Relaxed structures from a DFT study of CH3N(CH2)CHC(CH2)O adsorbed on Ni-terminated δ-Ni2Si(100) (axes b < a < c)

They can include metastable forms and reference structures, such as a clean host or a free molecule. Learned potentials proposed many of the starting structures, and made any amorphous part.

A slab (C5H8NNi48OSi24), relaxed in rev-vdW-DF2 with the first 32 atoms held:
87
Lattice="10.2355 0 0 -0.551 10.2207 0 0 0 25" pbc="T T F"
Ni 0.311 1.679 6
Ni 7.85 4.234 6
Ni 5.154 6.789 6
Ni 2.457 9.344 6
Ni 4.737 0.949 6.646
Ni 2.041 3.504 6.646
Ni 9.58 6.059 6.646
Ni 6.883 8.614 6.646
Si 9.008 0.055 6.872
Si 6.311 2.61 6.872
Si 3.615 5.165 6.872
Si 0.918 7.72 6.872
Si 2.542 1.332 7.232
Si -0.155 3.887 7.232
Si 7.384 6.443 7.232
Si 4.687 8.998 7.232
Ni 8.507 2.226 7.459
Ni 5.81 4.782 7.459
Ni 3.114 7.337 7.459
Ni 0.417 9.892 7.459
Ni 6.777 0.401 8.104
Ni 4.081 2.956 8.104
Ni 1.384 5.511 8.104
Ni 8.923 8.067 8.104
Ni 0.762 2.154 8.508
Ni 8.3 4.709 8.508
Ni 5.604 7.264 8.508
Ni 2.907 9.819 8.508
Ni 9.268 0.329 9.154
Ni 6.571 2.884 9.154
Ni 3.874 5.439 9.154
Ni 1.178 7.994 9.154
Si 2.296 3.779 9.321
Si 7.133 8.887 9.307
Si 5.003 1.21 9.375
Si 9.836 6.33 9.355
Si 8.733 2.47 9.776
Si 6.024 5.018 9.799
Si 3.337 7.575 9.774
Si 0.663 10.126 9.785
Ni 2.786 1.585 9.905
Ni 0.07 4.128 9.924
Ni 7.61 6.694 9.911
Ni 4.923 9.233 9.951
Ni 1.766 5.933 10.51
Ni 9.343 8.503 10.528
Ni 7.183 0.855 10.578
Ni 4.501 3.36 10.56
Ni 0.375 1.724 11.04
Ni 7.894 4.307 11.015
Ni 2.549 9.41 11.048
Ni 5.177 6.836 11.088
Ni 2.042 3.5 11.54
Ni 6.832 8.618 11.53
Ni 4.781 0.86 11.633
Ni 9.544 6.052 11.598
Si 9.033 0.044 12.027
Ni 3.016 7.286 12.13
Si 2.571 1.346 12.205
Ni 8.501 2.263 12.185
Ni 5.805 4.734 12.223
Si 3.572 5.099 12.249
Si 7.346 6.446 12.226
Ni 0.446 9.857 12.206
Si 6.237 2.516 12.253
Si -0.141 3.887 12.255
Si 0.804 7.638 12.349
Si 4.652 8.894 12.431
Ni 1.366 5.466 12.89
Ni 8.84 8.091 12.883
Ni 6.955 0.351 12.995
Ni 4.036 2.938 12.988
O 4.678 8.828 14.192
H 2.92 0.061 14.372
H 7.248 8.413 14.581
C 6.97 9.47 14.671
C 5.58 9.769 14.662
C 4.176 2.644 14.965
C 5.71 0.831 15.105
N 4.446 1.274 15.242
H 5.019 3.279 15.271
H 7.649 10.093 15.256
C 3.317 0.361 15.36
H 6.488 1.554 15.359
H 3.236 2.965 15.431
H 2.521 0.879 15.91
H 3.07 9.677 15.894

A slab (C5H8NNi48OSi24), relaxed in rev-vdW-DF2 with the first 32 atoms held:
87
Lattice="10.2355 0 0 -0.551 10.2207 0 0 0 25" pbc="T T F"
Ni 0.311 1.679 6
Ni 7.85 4.234 6
Ni 5.154 6.789 6
Ni 2.457 9.344 6
Ni 4.737 0.949 6.646
Ni 2.041 3.504 6.646
Ni 9.58 6.059 6.646
Ni 6.883 8.614 6.646
Si 9.008 0.055 6.872
Si 6.311 2.61 6.872
Si 3.615 5.165 6.872
Si 0.918 7.72 6.872
Si 2.542 1.332 7.232
Si -0.155 3.887 7.232
Si 7.384 6.443 7.232
Si 4.687 8.998 7.232
Ni 8.507 2.226 7.459
Ni 5.81 4.782 7.459
Ni 3.114 7.337 7.459
Ni 0.417 9.892 7.459
Ni 6.777 0.401 8.104
Ni 4.081 2.956 8.104
Ni 1.384 5.511 8.104
Ni 8.923 8.067 8.104
Ni 0.762 2.154 8.508
Ni 8.3 4.709 8.508
Ni 5.604 7.264 8.508
Ni 2.907 9.819 8.508
Ni 9.268 0.329 9.154
Ni 6.571 2.884 9.154
Ni 3.874 5.439 9.154
Ni 1.178 7.994 9.154
Si 4.987 1.205 9.247
Si 2.299 3.775 9.374
Si 9.837 6.332 9.354
Si 7.129 8.886 9.415
Si 8.762 2.468 9.77
Si 6.033 5.04 9.779
Si 3.339 7.573 9.78
Si 0.644 10.128 9.767
Ni 2.791 1.583 9.926
Ni 0.085 4.14 9.929
Ni 7.611 6.689 9.93
Ni 4.906 9.246 9.957
Ni 1.798 5.923 10.526
Ni 9.286 8.479 10.512
Ni 7.222 0.817 10.56
Ni 4.481 3.444 10.593
Ni 0.443 1.756 11.026
Ni 7.925 4.32 11.017
Ni 5.209 6.865 11.035
Ni 2.505 9.393 11.066
Ni 4.748 0.976 11.464
Ni 2.125 3.44 11.638
Ni 9.589 6.053 11.591
Ni 6.715 8.65 11.698
Si 6.379 2.671 11.877
Ni 0.319 9.832 12.103
Ni 8.593 2.239 12.161
Ni 5.828 4.834 12.218
Ni 3.107 7.273 12.158
Si 2.534 1.214 12.302
Si -0.076 3.893 12.267
Si 3.588 5.061 12.346
Si 7.39 6.49 12.264
Si 0.883 7.663 12.289
Si 8.348 10.208 12.265
Si 4.478 9.117 12.462
Ni 6.765 0.627 12.94
Ni 1.396 5.494 12.906
Ni 8.898 8.054 12.884
Ni 4.3 2.856 12.992
O 4.153 9.533 14.149
C 2.491 1.232 14.264
C 5.476 0.402 14.512
H 1.533 1.68 14.56
C 4.911 1.756 14.634
H 2.606 0.236 14.713
N 3.57 2.152 14.706
C 6.816 0.2 14.916
H 6.591 9.394 15.083
H 5.573 2.44 15.172
H 2.306 3.668 15.421
H 7.344 0.981 15.468
C 3.199 3.122 15.753
H 4.018 3.837 15.897
H 2.989 2.591 16.697

A slab (C5H8NNi48OSi24), relaxed in rev-vdW-DF2 with the first 32 atoms held:
87
Lattice="10.2355 0 0 -0.551 10.2207 0 0 0 25" pbc="T T F"
Ni 0.311 1.679 6
Ni 7.85 4.234 6
Ni 5.154 6.789 6
Ni 2.457 9.344 6
Ni 4.737 0.949 6.646
Ni 2.041 3.504 6.646
Ni 9.58 6.059 6.646
Ni 6.883 8.614 6.646
Si 9.008 0.055 6.872
Si 6.311 2.61 6.872
Si 3.615 5.165 6.872
Si 0.918 7.72 6.872
Si 2.542 1.332 7.232
Si -0.155 3.887 7.232
Si 7.384 6.443 7.232
Si 4.687 8.998 7.232
Ni 8.507 2.226 7.459
Ni 5.81 4.782 7.459
Ni 3.114 7.337 7.459
Ni 0.417 9.892 7.459
Ni 6.777 0.401 8.104
Ni 4.081 2.956 8.104
Ni 1.384 5.511 8.104
Ni 8.923 8.067 8.104
Ni 0.762 2.154 8.508
Ni 8.3 4.709 8.508
Ni 5.604 7.264 8.508
Ni 2.907 9.819 8.508
Ni 9.268 0.329 9.154
Ni 6.571 2.884 9.154
Ni 3.874 5.439 9.154
Ni 1.178 7.994 9.154
Si 9.825 6.322 9.226
Si 4.995 1.224 9.366
Si 2.305 3.775 9.395
Si 7.133 8.881 9.354
Si 8.721 2.473 9.79
Si 6.018 5.015 9.783
Si 3.357 7.567 9.791
Si 0.66 10.15 9.763
Ni 2.775 1.576 9.948
Ni 0.079 4.144 9.903
Ni 7.613 6.68 9.915
Ni 4.926 9.25 9.931
Ni 4.465 3.366 10.523
Ni 9.333 8.538 10.524
Ni 7.192 0.822 10.559
Ni 1.828 5.924 10.586
Ni 0.357 1.766 11.014
Ni 5.235 6.857 11.043
Ni 2.549 9.409 11.036
Ni 7.854 4.296 11.071
Ni 9.553 6.104 11.422
Ni 4.773 0.944 11.611
Ni 6.921 8.505 11.604
Ni 1.962 3.537 11.655
Si 0.971 7.756 11.919
Ni 5.673 4.753 12.148
Si 8.407 10.213 12.116
Ni 8.491 2.208 12.211
Si 10 3.935 12.206
Ni 3.151 7.319 12.231
Ni 0.433 9.952 12.165
Si 2.569 1.361 12.278
Si 6.266 2.554 12.323
Si 4.748 9.007 12.265
Si 3.418 5.104 12.425
Si 7.407 6.295 12.369
Ni 4.05 2.947 12.914
Ni 9.099 8.088 12.864
Ni 6.854 0.332 13.016
Ni 1.057 5.684 13.036
O 7.743 6.059 14.067
H 5.6 7.581 14.428
C 8.794 6.869 14.478
C -0.133 6.218 14.647
C 8.518 8.215 14.872
C 7.005 10.101 14.892
H 8.465 0.482 15.009
H -0.25 5.2 15.05
N 7.248 8.74 15.132
H 0.568 6.828 15.233
H 9.338 8.805 15.292
C 6.095 7.886 15.369
H 6.72 0.26 15.497
H 6.398 6.984 15.91
H 5.369 8.457 15.965

A slab (C5H8NNi48OSi24), relaxed in rev-vdW-DF2 with the first 32 atoms held:
87
Lattice="10.2355 0 0 -0.551 10.2207 0 0 0 25" pbc="T T F"
Ni 0.311 1.679 6
Ni 7.85 4.234 6
Ni 5.154 6.789 6
Ni 2.457 9.344 6
Ni 4.737 0.949 6.646
Ni 2.041 3.504 6.646
Ni 9.58 6.059 6.646
Ni 6.883 8.614 6.646
Si 9.008 0.055 6.872
Si 6.311 2.61 6.872
Si 3.615 5.165 6.872
Si 0.918 7.72 6.872
Si 2.542 1.332 7.232
Si -0.155 3.887 7.232
Si 7.384 6.443 7.232
Si 4.687 8.998 7.232
Ni 8.507 2.226 7.459
Ni 5.81 4.782 7.459
Ni 3.114 7.337 7.459
Ni 0.417 9.892 7.459
Ni 6.777 0.401 8.104
Ni 4.081 2.956 8.104
Ni 1.384 5.511 8.104
Ni 8.923 8.067 8.104
Ni 0.762 2.154 8.508
Ni 8.3 4.709 8.508
Ni 5.604 7.264 8.508
Ni 2.907 9.819 8.508
Ni 9.268 0.329 9.154
Ni 6.571 2.884 9.154
Ni 3.874 5.439 9.154
Ni 1.178 7.994 9.154
Si 7.135 8.877 9.248
Si 4.991 1.233 9.334
Si 2.302 3.78 9.355
Si 9.849 6.323 9.355
Si 8.745 2.482 9.742
Si 6.043 5.014 9.799
Si 3.345 7.577 9.793
Si 0.644 10.129 9.789
Ni 2.776 1.579 9.928
Ni 0.084 4.132 9.935
Ni 7.622 6.678 9.897
Ni 4.926 9.265 9.884
Ni 4.49 3.407 10.533
Ni 1.802 5.95 10.531
Ni 7.202 0.943 10.618
Ni 9.361 8.452 10.58
Ni 0.296 1.724 11.045
Ni 2.495 9.387 11.039
Ni 7.897 4.176 11.076
Ni 5.182 6.817 11.068
Ni 6.853 8.602 11.437
Ni 4.753 0.91 11.568
Ni 2.025 3.464 11.586
Ni 9.518 6.041 11.592
Si 8.96 0.037 11.915
Si 2.551 1.295 12.248
Si -0.175 3.869 12.247
Ni 5.797 4.741 12.226
Si 7.346 6.451 12.219
Ni 3.058 7.301 12.223
Si 4.665 8.956 12.196
Ni 0.391 9.866 12.224
Si 6.28 2.515 12.256
Si 3.553 5.084 12.302
Si 0.81 7.641 12.276
Ni 8.525 2.187 12.598
Ni 4.073 2.897 12.885
Ni 1.341 5.47 12.881
Ni 6.768 0.259 12.982
Ni 8.783 8.104 13
C 8.698 2.108 14.623
H 1.054 2.573 14.581
O 6.764 9.824 14.711
C 7.951 9.293 14.838
C 8.138 7.868 14.9
N 9.741 1.224 15.04
H 7.728 1.756 14.98
H 8.925 3.12 14.98
C 9.138 10.111 15.014
H 7.229 7.287 15.067
H -0.176 9.599 15.293
C 0.777 1.866 15.378
H 9.031 7.486 15.406
H 1.57 1.116 15.48
H 0.662 2.42 16.322

A slab (C5H8NNi48OSi24), relaxed in rev-vdW-DF2 with the first 32 atoms held:
87
Lattice="10.2355 0 0 -0.551 10.2207 0 0 0 25" pbc="T T F"
Ni 0.311 1.679 6
Ni 7.85 4.234 6
Ni 5.154 6.789 6
Ni 2.457 9.344 6
Ni 4.737 0.949 6.646
Ni 2.041 3.504 6.646
Ni 9.58 6.059 6.646
Ni 6.883 8.614 6.646
Si 9.008 0.055 6.872
Si 6.311 2.61 6.872
Si 3.615 5.165 6.872
Si 0.918 7.72 6.872
Si 2.542 1.332 7.232
Si -0.155 3.887 7.232
Si 7.384 6.443 7.232
Si 4.687 8.998 7.232
Ni 8.507 2.226 7.459
Ni 5.81 4.782 7.459
Ni 3.114 7.337 7.459
Ni 0.417 9.892 7.459
Ni 6.777 0.401 8.104
Ni 4.081 2.956 8.104
Ni 1.384 5.511 8.104
Ni 8.923 8.067 8.104
Ni 0.762 2.154 8.508
Ni 8.3 4.709 8.508
Ni 5.604 7.264 8.508
Ni 2.907 9.819 8.508
Ni 9.268 0.329 9.154
Ni 6.571 2.884 9.154
Ni 3.874 5.439 9.154
Ni 1.178 7.994 9.154
Si 7.126 8.876 9.242
Si 9.852 6.319 9.323
Si 4.982 1.23 9.364
Si 2.301 3.775 9.365
Si 0.67 10.155 9.712
Si 8.75 2.48 9.757
Si 6.044 5.034 9.786
Si 3.334 7.595 9.809
Ni 0.085 4.128 9.937
Ni 7.642 6.701 9.897
Ni 4.917 9.253 9.917
Ni 2.78 1.579 9.97
Ni 4.481 3.421 10.524
Ni 1.821 5.942 10.531
Ni 7.154 0.925 10.587
Ni 9.468 8.499 10.624
Ni 0.345 1.662 11.038
Ni 7.883 4.227 11.054
Ni 5.198 6.841 11.058
Ni 2.324 9.386 11.13
Ni 6.896 8.602 11.449
Ni 4.731 0.857 11.621
Ni 2 3.463 11.601
Ni 9.551 6.046 11.55
Si 9.016 0.05 11.736
Si 6.223 2.543 12.107
Ni 5.763 4.752 12.226
Si 7.343 6.395 12.194
Ni 3.096 7.301 12.234
Si 0.858 7.674 12.201
Si 4.708 8.946 12.249
Si 2.51 1.288 12.303
Si -0.186 3.868 12.259
Si 3.525 5.079 12.318
Ni 8.469 2.192 12.425
Ni 0.3 9.892 12.68
Ni 4.052 2.896 12.869
Ni 1.326 5.489 12.883
Ni 6.941 0.227 12.991
Ni 8.8 7.981 12.962
C 8.441 1.992 14.402
O -0.46 10.032 14.467
H 9.466 1.736 14.69
C 8.723 9.257 14.668
C 7.336 9.793 14.703
N 7.521 0.919 14.776
H 8.08 2.929 14.841
C 8.874 7.869 14.969
H 6.616 9.133 15.192
H 5.919 2.192 15.261
H -0.364 7.535 15.262
H 8.035 7.322 15.405
H 5.664 0.475 15.684
C 6.4 1.288 15.662
H 6.787 1.487 16.675
